Relaxed structures from a DFT study of gaseous SrMe; name: methylstrontium

They can include metastable forms and fragments. An ion may have rearranged or come apart. Learned potentials proposed many of the starting structures.

The neutral form of SrMe (1 C, 3 H and 1 Sr atoms, doublet), relaxed in ωB97X-D3(BJ):
5
pbc="F F F"
Sr -0.387 -0.838 2.069
C 0.041 0.088 -0.218
H -0.769 0.741 -0.584
H 0.956 0.699 -0.277
H 0.159 -0.69 -0.99

The cation of SrMe (1 C, 3 H and 1 Sr atoms, charge +1, singlet), relaxed in ωB97X-D3(BJ):
5
pbc="F F F"
Sr 1.653 0.89 -1.137
C -0.167 -0.09 0.115
H 0.01 -1.139 0.393
H -0.375 0.431 1.061
H -1.121 -0.091 -0.432

The anion of SrMe (1 C, 3 H and 1 Sr atoms, charge -1, singlet), relaxed in ωB97X-D3(BJ):
5
pbc="F F F"
Sr -0.386 -0.855 2.12
C 0.043 0.095 -0.235
H -0.773 0.75 -0.589
H 0.964 0.703 -0.294
H 0.152 -0.692 -1.003
